Relaxed structures: Pnma Ni2Si(001) on C2/c SnNb2O6(100)

3 cells of Ni2Si(001) on 2 of SnNb2O6(100), with [100] along [010]; the film is strained by +0.1% and −0.7% in the plane and +0.5% along its normal. The learned potential PET-MAD placed the film on the substrate, for up to three pairs of terminations. DFT then relaxed up to 6 Å on each side of the interface, with the rest of the substrate held and the rest of the film rigid, and the same atoms of each slab alone.

The interface (24 Nb, 48 Ni, 72 O, 24 Si and 12 Sn atoms), relaxed in r2SCAN+rVV10:
180
Lattice="4.8764 0 0 0 11.1008 0 0 0 53.76" pbc="T T F"
Sn 1.002 0.714 7.357
Sn 1.002 6.264 7.357
O 1.975 4.568 8.13
O 1.975 10.118 8.13
O 2.613 1.699 8.251
O 2.613 7.249 8.251
O 4.797 0.149 9.207
O 4.797 5.699 9.207
O 0.109 2.809 9.299
O 0.109 8.359 9.299
Nb 3.534 1.459 9.802
Nb 1.266 4.153 9.766
Nb 3.534 7.009 9.802
Nb 1.266 9.704 9.766
O 2.186 0.389 10.693
O 2.714 3.182 10.665
O 2.186 5.939 10.693
O 2.714 8.733 10.665
O 4.595 1.603 11.727
O 0.252 4.394 11.667
O 4.595 7.154 11.727
O 0.252 9.945 11.667
Nb 1.17 0.624 12.569
Nb 3.706 3.4 12.569
Nb 1.17 6.175 12.569
Nb 3.706 8.95 12.569
O 2.236 2.053 13.027
O 2.641 4.829 13.027
O 2.236 7.604 13.027
O 2.641 10.379 13.027
O 0.387 0.192 14.226
O 4.489 2.967 14.226
O 0.387 5.742 14.226
O 4.489 8.517 14.226
Sn 3.736 1.088 15.462
Sn 1.141 3.863 15.462
Sn 3.736 6.638 15.462
Sn 1.141 9.413 15.462
O 0.387 1.984 16.698
O 4.489 4.759 16.698
O 0.387 7.534 16.698
O 4.489 10.309 16.698
O 2.236 0.122 17.897
O 2.641 2.897 17.897
O 2.236 5.672 17.897
O 2.641 8.448 17.897
Nb 1.17 1.551 18.355
Nb 3.706 4.326 18.355
Nb 1.17 7.101 18.355
Nb 3.706 9.877 18.355
O 4.569 0.594 19.205
O 0.307 3.369 19.205
O 4.569 6.145 19.205
O 0.307 8.92 19.205
O 2.131 1.731 20.258
O 2.745 4.506 20.258
O 2.131 7.281 20.258
O 2.745 10.057 20.258
Nb 3.608 0.774 21.108
Nb 1.268 3.55 21.108
Nb 3.608 6.325 21.108
Nb 1.268 9.1 21.108
O 4.674 2.203 21.566
O 0.203 4.978 21.566
O 4.674 7.754 21.566
O 0.203 10.529 21.566
O 2.825 0.342 22.765
O 2.051 3.117 22.765
O 2.825 5.892 22.765
O 2.051 8.667 22.765
Sn 1.298 1.238 24.001
Sn 3.579 4.013 24.001
Sn 1.298 6.788 24.001
Sn 3.579 9.563 24.001
O 2.825 2.134 25.237
O 2.051 4.909 25.237
O 2.825 7.684 25.237
O 2.051 10.459 25.237
O 4.674 0.272 26.436
O 0.203 3.047 26.436
O 4.674 5.822 26.436
O 0.203 8.598 26.436
Nb 3.608 1.706 26.892
Nb 1.284 4.459 26.911
Nb 3.612 7.233 26.882
Nb 1.276 10.025 26.889
O 2.753 3.488 27.735
O 2.171 0.701 27.808
O 2.15 6.286 27.75
O 2.732 9.05 27.766
O 0.327 4.667 28.744
O 4.612 1.878 28.78
O 4.55 7.417 28.81
O 0.297 10.197 28.8
Nb 3.801 9.157 29.602
Nb 1.189 0.979 29.676
Nb 3.767 3.665 29.671
Nb 1.223 6.442 29.665
O 2.696 5.107 30.096
O 2.344 2.317 30.162
O 2.177 7.957 30.225
O 2.601 10.526 30.215
O 4.782 3.308 31.16
O 0.486 5.936 31.243
O 0.492 0.346 31.269
O 4.55 8.777 31.309
Sn 1.487 9.691 31.874
Sn 1.117 4.371 32.464
Ni 3.43 8.285 33.178
Ni 3.344 0.666 33.413
Ni 3.371 4.417 33.467
Si 4.345 6.366 34.002
Si 4.406 2.512 34.057
Si 4.443 9.994 34.197
Ni 1.914 2.584 34.335
Ni 1.921 6.285 34.316
Ni 1.902 9.957 34.322
Ni 0.345 0.741 35.202
Ni 0.265 4.45 35.167
Ni 0.32 8.102 35.184
Si 2.635 8.108 35.477
Si 2.591 0.728 35.555
Si 2.534 4.437 35.625
Ni 3.794 2.579 36.3
Ni 3.792 6.277 36.299
Ni 3.768 9.964 36.341
Ni 1.364 2.576 36.832
Ni 1.363 6.262 36.825
Ni 1.345 9.968 36.81
Si 0.144 0.718 37.504
Si 0.147 4.422 37.484
Si 0.141 8.114 37.495
Ni 2.734 8.117 37.846
Ni 2.748 0.717 37.865
Ni 2.761 4.418 37.894
Ni 4.438 2.569 38.729
Ni 4.434 6.267 38.728
Ni 4.435 9.962 38.738
Si 2.159 2.567 39.089
Si 2.159 6.267 39.089
Si 2.159 9.968 39.089
Ni 0.952 0.712 39.751
Ni 0.952 4.412 39.751
Ni 0.952 8.113 39.751
Ni 3.388 0.715 40.344
Ni 3.388 4.415 40.344
Ni 3.388 8.115 40.344
Si 4.595 2.569 41.008
Si 4.595 6.269 41.008
Si 4.595 9.969 41.008
Ni 2.003 2.553 41.385
Ni 2.003 6.253 41.385
Ni 2.003 9.953 41.385
Ni 0.358 0.713 42.217
Ni 0.358 4.413 42.217
Ni 0.358 8.113 42.217
Si 2.644 0.707 42.61
Si 2.644 4.407 42.61
Si 2.644 8.107 42.61
Ni 3.857 2.56 43.263
Ni 3.857 6.26 43.263
Ni 3.857 9.96 43.263
Ni 1.426 2.558 43.799
Ni 1.426 6.258 43.799
Ni 1.426 9.959 43.799
Si 0.194 0.709 44.502
Si 0.194 4.41 44.502
Si 0.194 8.11 44.502
Ni 2.835 0.709 44.924
Ni 2.835 4.409 44.924
Ni 2.835 8.109 44.924
Ni 4.415 2.559 45.718
Ni 4.415 6.259 45.718
Ni 4.415 9.96 45.718
Si 2.106 2.56 46.096
Si 2.106 6.26 46.096
Si 2.106 9.96 46.096
Ni 0.948 0.71 46.6
Ni 0.948 4.41 46.6
Ni 0.948 8.111 46.6

The strained slab of Pnma Ni2Si(001) alone (48 Ni and 24 Si atoms), relaxed in r2SCAN+rVV10:
72
Lattice="4.8764 0 0 0 11.1008 0 0 0 26.88" pbc="T T F"
Ni 3.528 0.594 6.887
Ni 3.528 4.294 6.886
Ni 3.528 7.996 6.887
Si 4.719 2.444 7.345
Si 4.718 6.145 7.345
Si 4.719 9.845 7.345
Ni 2.127 2.444 7.766
Ni 2.127 6.145 7.766
Ni 2.127 9.845 7.767
Ni 0.551 0.594 8.548
Ni 0.551 4.295 8.548
Ni 0.551 7.995 8.548
Si 2.778 0.594 8.978
Si 2.778 4.295 8.978
Si 2.778 7.994 8.978
Ni 4.031 2.445 9.658
Ni 4.031 6.144 9.658
Ni 4.031 9.845 9.658
Ni 1.581 2.444 10.226
Ni 1.581 6.145 10.226
Ni 1.581 9.845 10.226
Si 0.341 0.594 10.86
Si 0.341 4.294 10.859
Si 0.341 7.994 10.859
Ni 2.958 0.594 11.262
Ni 2.958 4.295 11.262
Ni 2.958 7.995 11.262
Ni 4.629 2.443 12.107
Ni 4.629 6.143 12.107
Ni 4.629 9.844 12.107
Si 2.353 2.445 12.478
Si 2.353 6.145 12.478
Si 2.353 9.845 12.478
Ni 1.146 0.59 13.14
Ni 1.146 4.29 13.14
Ni 1.146 7.99 13.14
Ni 3.582 0.592 13.734
Ni 3.582 4.292 13.734
Ni 3.582 7.992 13.734
Si 4.789 2.446 14.397
Si 4.789 6.146 14.397
Si 4.789 9.847 14.397
Ni 2.197 2.43 14.774
Ni 2.197 6.13 14.774
Ni 2.197 9.83 14.774
Ni 0.552 0.59 15.607
Ni 0.552 4.29 15.607
Ni 0.552 7.99 15.607
Si 2.838 0.584 15.999
Si 2.838 4.285 15.999
Si 2.838 7.985 15.999
Ni 4.051 2.437 16.652
Ni 4.051 6.137 16.652
Ni 4.051 9.838 16.652
Ni 1.62 2.435 17.188
Ni 1.62 6.136 17.188
Ni 1.62 9.836 17.188
Si 0.388 0.587 17.891
Si 0.388 4.287 17.891
Si 0.388 7.987 17.891
Ni 3.029 0.586 18.314
Ni 3.029 4.286 18.314
Ni 3.029 7.986 18.314
Ni 4.609 2.436 19.107
Ni 4.609 6.136 19.107
Ni 4.609 9.837 19.107
Si 2.3 2.437 19.486
Si 2.3 6.137 19.486
Si 2.3 9.838 19.486
Ni 1.142 0.587 19.989
Ni 1.142 4.287 19.989
Ni 1.142 7.988 19.989

The interface (24 Nb, 48 Ni, 72 O, 24 Si and 12 Sn atoms), relaxed in r2SCAN+rVV10:
180
Lattice="4.8764 0 0 0 11.1008 0 0 0 53.76" pbc="T T F"
Sn 1.002 0.714 7.352
Sn 1.002 6.264 7.352
O 1.975 4.568 8.125
O 1.975 10.118 8.125
O 2.613 1.699 8.246
O 2.613 7.249 8.246
O 4.797 0.149 9.202
O 4.797 5.699 9.202
O 0.109 2.809 9.294
O 0.109 8.359 9.294
Nb 3.534 1.459 9.797
Nb 1.266 4.153 9.761
Nb 3.534 7.009 9.797
Nb 1.266 9.704 9.761
O 2.186 0.389 10.687
O 2.714 3.182 10.659
O 2.186 5.939 10.687
O 2.714 8.733 10.659
O 4.595 1.603 11.722
O 0.252 4.394 11.662
O 4.595 7.154 11.722
O 0.252 9.945 11.662
Nb 1.17 0.624 12.564
Nb 3.706 3.4 12.564
Nb 1.17 6.175 12.564
Nb 3.706 8.95 12.564
O 2.236 2.053 13.022
O 2.641 4.829 13.022
O 2.236 7.604 13.022
O 2.641 10.379 13.022
O 0.387 0.192 14.22
O 4.489 2.967 14.22
O 0.387 5.742 14.22
O 4.489 8.517 14.22
Sn 3.736 1.088 15.457
Sn 1.141 3.863 15.457
Sn 3.736 6.638 15.457
Sn 1.141 9.413 15.457
O 0.387 1.984 16.693
O 4.489 4.759 16.693
O 0.387 7.534 16.693
O 4.489 10.309 16.693
O 2.236 0.122 17.892
O 2.641 2.897 17.892
O 2.236 5.672 17.892
O 2.641 8.448 17.892
Nb 1.17 1.551 18.35
Nb 3.706 4.326 18.35
Nb 1.17 7.101 18.35
Nb 3.706 9.877 18.35
O 4.569 0.594 19.2
O 0.307 3.369 19.2
O 4.569 6.145 19.2
O 0.307 8.92 19.2
O 2.131 1.731 20.253
O 2.745 4.506 20.253
O 2.131 7.281 20.253
O 2.745 10.057 20.253
Nb 3.608 0.774 21.103
Nb 1.268 3.55 21.103
Nb 3.608 6.325 21.103
Nb 1.268 9.1 21.103
O 4.674 2.203 21.561
O 0.203 4.978 21.561
O 4.674 7.754 21.561
O 0.203 10.529 21.561
O 2.825 0.342 22.759
O 2.051 3.117 22.759
O 2.825 5.892 22.759
O 2.051 8.667 22.759
Sn 1.298 1.238 23.996
Sn 3.579 4.013 23.996
Sn 1.298 6.788 23.996
Sn 3.579 9.563 23.996
O 2.825 2.134 25.232
O 2.051 4.909 25.232
O 2.825 7.684 25.232
O 2.051 10.459 25.232
O 4.674 0.272 26.431
O 0.203 3.047 26.431
O 4.674 5.822 26.431
O 0.203 8.598 26.431
Nb 3.605 1.701 26.894
Nb 1.274 4.474 26.899
Nb 3.599 7.231 26.885
Nb 1.256 10.029 26.886
O 2.748 3.506 27.739
O 2.713 9.055 27.733
O 2.182 0.711 27.827
O 2.156 6.282 27.75
O 4.599 1.878 28.779
O 0.298 4.686 28.764
O 4.565 7.452 28.786
O 0.252 10.266 28.779
Nb 3.787 9.121 29.565
Nb 1.169 0.954 29.691
Nb 3.747 3.671 29.655
Nb 1.227 6.396 29.731
O 2.31 2.31 30.11
O 2.615 5.049 30.207
O 2.244 7.901 30.247
O 2.504 10.477 30.261
O 4.717 3.22 31.136
O 0.279 6.211 31.232
O 4.628 9.047 31.19
O 0.622 0.535 31.455
Sn 1.527 9.703 31.943
Sn 1.029 3.669 32.744
Ni 4.487 6.057 32.911
Ni 0.894 0.845 33.39
Ni 1.148 7.864 33.635
Si 3.582 0.701 33.927
Si 3.68 7.957 33.88
Si 3.636 4.357 34.007
Ni 2.394 9.906 34.381
Ni 2.368 2.529 34.567
Ni 2.462 6.15 34.691
Ni 4.789 9.91 34.956
Ni 4.767 2.523 35.083
Ni 4.875 6.224 35.29
Si 1.169 0.648 35.66
Si 1.175 4.355 35.826
Si 1.182 8.111 35.831
Ni 3.452 0.643 36.21
Ni 3.457 4.337 36.247
Ni 3.464 8.125 36.194
Ni 1.773 2.476 37.01
Ni 1.796 9.956 36.968
Ni 1.794 6.234 37.064
Si 4.056 2.489 37.419
Si 4.039 6.236 37.438
Si 4.088 9.927 37.394
Ni 0.424 0.654 38.044
Ni 0.403 4.353 38.07
Ni 0.419 8.096 38.069
Ni 2.852 0.666 38.673
Ni 2.836 4.364 38.676
Ni 2.851 8.079 38.662
Si 1.643 2.523 39.324
Si 1.643 6.224 39.324
Si 1.643 9.924 39.324
Ni 4.236 2.508 39.702
Ni 4.236 6.208 39.702
Ni 4.236 9.908 39.702
Ni 1.006 0.659 40.541
Ni 1.006 4.359 40.541
Ni 1.006 8.059 40.541
Si 3.6 0.643 40.92
Si 3.6 4.343 40.92
Si 3.6 8.043 40.92
Ni 2.393 2.498 41.582
Ni 2.393 6.198 41.582
Ni 2.393 9.898 41.582
Ni 4.835 2.497 42.132
Ni 4.835 6.198 42.132
Ni 4.835 9.898 42.132
Si 1.137 0.646 42.861
Si 1.137 4.347 42.861
Si 1.137 8.047 42.861
Ni 3.453 0.646 43.191
Ni 3.453 4.346 43.191
Ni 3.453 8.046 43.191
Ni 1.788 2.496 44.024
Ni 1.788 6.197 44.024
Ni 1.788 9.897 44.024
Si 4.134 2.495 44.364
Si 4.134 6.196 44.364
Si 4.134 9.896 44.364
Ni 0.451 0.645 45.24
Ni 0.451 4.346 45.24
Ni 0.451 8.046 45.24
Ni 2.855 0.646 45.593
Ni 2.855 4.346 45.593
Ni 2.855 8.046 45.593
Si 1.661 2.496 46.329
Si 1.661 6.196 46.329
Si 1.661 9.896 46.329
Ni 4.192 2.496 46.538
Ni 4.192 6.196 46.538
Ni 4.192 9.897 46.538

The strained slab of Pnma Ni2Si(001) alone (48 Ni and 24 Si atoms), relaxed in r2SCAN+rVV10:
72
Lattice="4.8764 0 0 0 11.1008 0 0 0 25.92" pbc="T T F"
Ni 1.067 0.97 6.517
Ni 1.067 4.671 6.517
Ni 1.067 8.371 6.517
Si 3.621 0.97 6.745
Si 3.621 4.671 6.745
Si 3.621 8.371 6.745
Ni 2.429 2.82 7.446
Ni 2.429 6.521 7.446
Ni 2.429 10.221 7.446
Ni 4.834 2.821 7.824
Ni 4.834 6.521 7.825
Ni 4.834 10.221 7.825
Si 1.22 0.971 8.688
Si 1.22 4.671 8.688
Si 1.22 8.371 8.688
Ni 3.546 0.97 9.056
Ni 3.546 4.671 9.056
Ni 3.546 8.371 9.056
Ni 1.893 2.821 9.87
Ni 1.893 6.521 9.87
Ni 1.893 10.221 9.87
Si 4.182 2.82 10.232
Si 4.182 6.52 10.232
Si 4.182 10.221 10.232
Ni 0.503 0.969 10.909
Ni 0.503 4.67 10.909
Ni 0.503 8.37 10.909
Ni 2.942 0.971 11.517
Ni 2.942 4.671 11.517
Ni 2.942 8.371 11.517
Si 1.734 2.825 12.165
Si 1.734 6.526 12.165
Si 1.734 10.226 12.165
Ni 4.327 2.81 12.543
Ni 4.327 6.51 12.543
Ni 4.327 10.21 12.543
Ni 1.098 0.961 13.383
Ni 1.098 4.661 13.383
Ni 1.098 8.361 13.383
Si 3.691 0.945 13.761
Si 3.691 4.645 13.761
Si 3.691 8.345 13.761
Ni 2.484 2.8 14.423
Ni 2.484 6.5 14.423
Ni 2.484 10.2 14.423
Ni 0.05 2.8 14.973
Ni 0.05 6.5 14.973
Ni 0.05 10.2 14.973
Si 1.229 0.949 15.702
Si 1.229 4.649 15.702
Si 1.229 8.349 15.702
Ni 3.544 0.948 16.032
Ni 3.544 4.648 16.032
Ni 3.544 8.349 16.032
Ni 1.88 2.798 16.866
Ni 1.88 6.499 16.866
Ni 1.88 10.199 16.866
Si 4.225 2.798 17.206
Si 4.225 6.498 17.206
Si 4.225 10.198 17.206
Ni 0.543 0.947 18.082
Ni 0.543 4.648 18.082
Ni 0.543 8.348 18.082
Ni 2.946 0.948 18.435
Ni 2.946 4.648 18.435
Ni 2.946 8.348 18.435
Si 1.752 2.798 19.171
Si 1.752 6.498 19.171
Si 1.752 10.198 19.171
Ni 4.283 2.798 19.38
Ni 4.283 6.498 19.38
Ni 4.283 10.199 19.38

The interface (24 Nb, 48 Ni, 72 O, 24 Si and 12 Sn atoms), relaxed in r2SCAN+rVV10:
180
Lattice="4.8764 0 0 0 11.1008 0 0 0 53.76" pbc="T T F"
Sn 1.002 0.714 7.058
Sn 1.002 6.264 7.058
O 1.975 4.568 7.831
O 1.975 10.118 7.831
O 2.613 1.699 7.952
O 2.613 7.249 7.952
O 4.797 0.149 8.908
O 4.797 5.699 8.908
O 0.109 2.809 9
O 0.109 8.359 9
Nb 3.534 1.459 9.503
Nb 1.266 4.153 9.467
Nb 3.534 7.009 9.503
Nb 1.266 9.704 9.467
O 2.186 0.389 10.393
O 2.714 3.182 10.366
O 2.186 5.939 10.393
O 2.714 8.733 10.366
O 4.595 1.603 11.428
O 0.252 4.394 11.368
O 4.595 7.154 11.428
O 0.252 9.945 11.368
Nb 1.17 0.624 12.27
Nb 3.706 3.4 12.27
Nb 1.17 6.175 12.27
Nb 3.706 8.95 12.27
O 2.236 2.053 12.728
O 2.641 4.829 12.728
O 2.236 7.604 12.728
O 2.641 10.379 12.728
O 0.387 0.192 13.927
O 4.489 2.967 13.927
O 0.387 5.742 13.927
O 4.489 8.517 13.927
Sn 3.736 1.088 15.163
Sn 1.141 3.863 15.163
Sn 3.736 6.638 15.163
Sn 1.141 9.413 15.163
O 0.387 1.984 16.399
O 4.489 4.759 16.399
O 0.387 7.534 16.399
O 4.489 10.309 16.399
O 2.236 0.122 17.598
O 2.641 2.897 17.598
O 2.236 5.672 17.598
O 2.641 8.448 17.598
Nb 1.17 1.551 18.056
Nb 3.706 4.326 18.056
Nb 1.17 7.101 18.056
Nb 3.706 9.877 18.056
O 4.569 0.594 18.906
O 0.307 3.369 18.906
O 4.569 6.145 18.906
O 0.307 8.92 18.906
O 2.131 1.731 19.959
O 2.745 4.506 19.959
O 2.131 7.281 19.959
O 2.745 10.057 19.959
Nb 3.608 0.774 20.809
Nb 1.268 3.55 20.809
Nb 3.608 6.325 20.809
Nb 1.268 9.1 20.809
O 4.674 2.203 21.267
O 0.203 4.978 21.267
O 4.674 7.754 21.267
O 0.203 10.529 21.267
O 2.825 0.342 22.466
O 2.051 3.117 22.466
O 2.825 5.892 22.466
O 2.051 8.667 22.466
Sn 1.298 1.238 23.702
Sn 3.579 4.013 23.702
Sn 1.298 6.788 23.702
Sn 3.579 9.563 23.702
O 2.825 2.134 24.938
O 2.051 4.909 24.938
O 2.825 7.684 24.938
O 2.051 10.459 24.938
O 4.674 0.272 26.137
O 0.203 3.047 26.137
O 4.674 5.822 26.137
O 0.203 8.598 26.137
Nb 3.614 1.707 26.59
Nb 1.282 4.467 26.611
Nb 3.604 7.233 26.587
Nb 1.271 10.02 26.598
O 2.726 3.493 27.45
O 2.722 9.033 27.447
O 2.188 0.696 27.508
O 2.185 6.238 27.507
O 4.599 1.923 28.492
O 0.259 4.686 28.46
O 4.592 7.446 28.474
O 0.259 10.246 28.462
Nb 1.171 0.978 29.349
Nb 3.78 9.16 29.319
Nb 3.758 3.674 29.399
Nb 1.175 6.478 29.395
O 2.337 2.299 29.851
O 2.306 7.856 29.913
O 2.515 4.966 30.033
O 2.546 10.496 29.955
O 4.713 3.365 30.917
O 0.349 6.004 30.933
O 4.728 8.868 30.862
O 0.466 0.481 30.977
Sn 1.425 9.892 31.664
Sn 1.341 4.389 31.963
Si 4.459 2.374 33.76
Si 4.441 6.049 33.8
Si 4.319 9.754 33.91
Ni 1.994 2.472 33.99
Ni 2.018 5.975 34.044
Ni 1.97 9.755 34.027
Ni 3.645 0.566 34.859
Ni 3.724 4.201 34.918
Ni 3.644 7.864 34.889
Si 1.381 0.557 35.184
Si 1.367 7.874 35.2
Si 1.456 4.206 35.346
Ni 0.246 2.362 35.973
Ni 0.253 6.051 35.99
Ni 0.277 9.771 35.976
Ni 2.687 2.368 36.523
Ni 2.696 6.053 36.54
Ni 2.711 9.764 36.477
Si 3.928 0.511 37.17
Si 3.927 4.208 37.204
Si 3.93 7.918 37.187
Ni 1.344 0.513 37.545
Ni 1.345 7.913 37.55
Ni 1.323 4.21 37.614
Ni 4.538 2.351 38.421
Ni 4.537 6.071 38.425
Ni 4.547 9.767 38.41
Si 1.936 2.351 38.792
Si 1.933 6.071 38.795
Si 1.945 9.764 38.771
Ni 3.156 0.511 39.453
Ni 3.156 4.212 39.453
Ni 3.156 7.912 39.453
Ni 0.718 0.513 40.045
Ni 0.718 4.213 40.045
Ni 0.718 7.913 40.045
Si 4.386 2.368 40.709
Si 4.386 6.068 40.709
Si 4.386 9.768 40.709
Ni 2.103 2.352 41.087
Ni 2.103 6.052 41.087
Ni 2.103 9.753 41.087
Ni 3.738 0.512 41.915
Ni 3.738 4.212 41.915
Ni 3.738 7.912 41.915
Si 1.45 0.504 42.279
Si 1.45 4.205 42.279
Si 1.45 7.905 42.279
Ni 0.223 2.358 42.97
Ni 0.223 6.058 42.97
Ni 0.223 9.758 42.97
Ni 2.664 2.357 43.545
Ni 2.664 6.057 43.545
Ni 2.664 9.758 43.545
Si 3.887 0.506 44.204
Si 3.887 4.207 44.204
Si 3.887 7.907 44.204
Ni 1.274 0.507 44.516
Ni 1.274 4.207 44.516
Ni 1.274 7.908 44.516
Ni 4.474 2.356 45.449
Ni 4.474 6.056 45.449
Ni 4.474 9.756 45.449
Si 1.839 2.355 45.995
Si 1.839 6.056 45.995
Si 1.839 9.756 45.995
Ni 3.098 0.506 46.324
Ni 3.098 4.206 46.324
Ni 3.098 7.906 46.324
Ni 0.62 0.505 46.774
Ni 0.62 4.205 46.774
Ni 0.62 7.905 46.774

The strained slab of Pnma Ni2Si(001) alone (48 Ni and 24 Si atoms), relaxed in r2SCAN+rVV10:
72
Lattice="4.8764 0 0 0 11.1008 0 0 0 26.88" pbc="T T F"
Si 4.455 2.377 6.921
Si 4.455 6.077 6.921
Si 4.455 9.777 6.921
Ni 2.036 2.377 7.249
Ni 2.035 6.077 7.249
Ni 2.035 9.777 7.249
Ni 3.657 0.527 8.014
Ni 3.657 4.227 8.014
Ni 3.656 7.927 8.014
Si 1.368 0.527 8.345
Si 1.368 4.227 8.345
Si 1.368 7.927 8.345
Ni 0.224 2.377 9.112
Ni 0.224 6.077 9.112
Ni 0.224 9.777 9.112
Ni 2.678 2.377 9.68
Ni 2.678 6.077 9.68
Ni 2.678 9.777 9.68
Si 3.904 0.526 10.318
Si 3.904 4.227 10.318
Si 3.904 7.927 10.319
Ni 1.305 0.526 10.68
Ni 1.305 4.226 10.68
Ni 1.305 7.927 10.68
Ni 4.505 2.376 11.555
Ni 4.505 6.077 11.555
Ni 4.505 9.777 11.555
Si 1.892 2.376 11.919
Si 1.892 6.076 11.919
Si 1.892 9.776 11.919
Ni 3.116 0.525 12.582
Ni 3.116 4.225 12.582
Ni 3.116 7.925 12.582
Ni 0.678 0.526 13.173
Ni 0.678 4.227 13.173
Ni 0.678 7.927 13.173
Si 4.346 2.381 13.837
Si 4.346 6.081 13.837
Si 4.346 9.782 13.837
Ni 2.062 2.366 14.215
Ni 2.062 6.066 14.215
Ni 2.062 9.766 14.215
Ni 3.697 0.525 15.043
Ni 3.697 4.226 15.043
Ni 3.697 7.926 15.043
Si 1.41 0.518 15.408
Si 1.41 4.218 15.408
Si 1.41 7.919 15.408
Ni 0.183 2.371 16.098
Ni 0.183 6.072 16.098
Ni 0.183 9.772 16.098
Ni 2.624 2.371 16.674
Ni 2.624 6.071 16.674
Ni 2.624 9.771 16.674
Si 3.847 0.52 17.332
Si 3.847 4.22 17.332
Si 3.847 7.92 17.332
Ni 1.234 0.521 17.644
Ni 1.234 4.221 17.644
Ni 1.234 7.921 17.644
Ni 4.434 2.369 18.578
Ni 4.434 6.07 18.578
Ni 4.434 9.77 18.578
Si 1.799 2.369 19.124
Si 1.799 6.069 19.124
Si 1.799 9.769 19.124
Ni 3.058 0.519 19.453
Ni 3.058 4.22 19.453
Ni 3.058 7.92 19.453
Ni 0.58 0.518 19.902
Ni 0.58 4.218 19.902
Ni 0.58 7.919 19.902
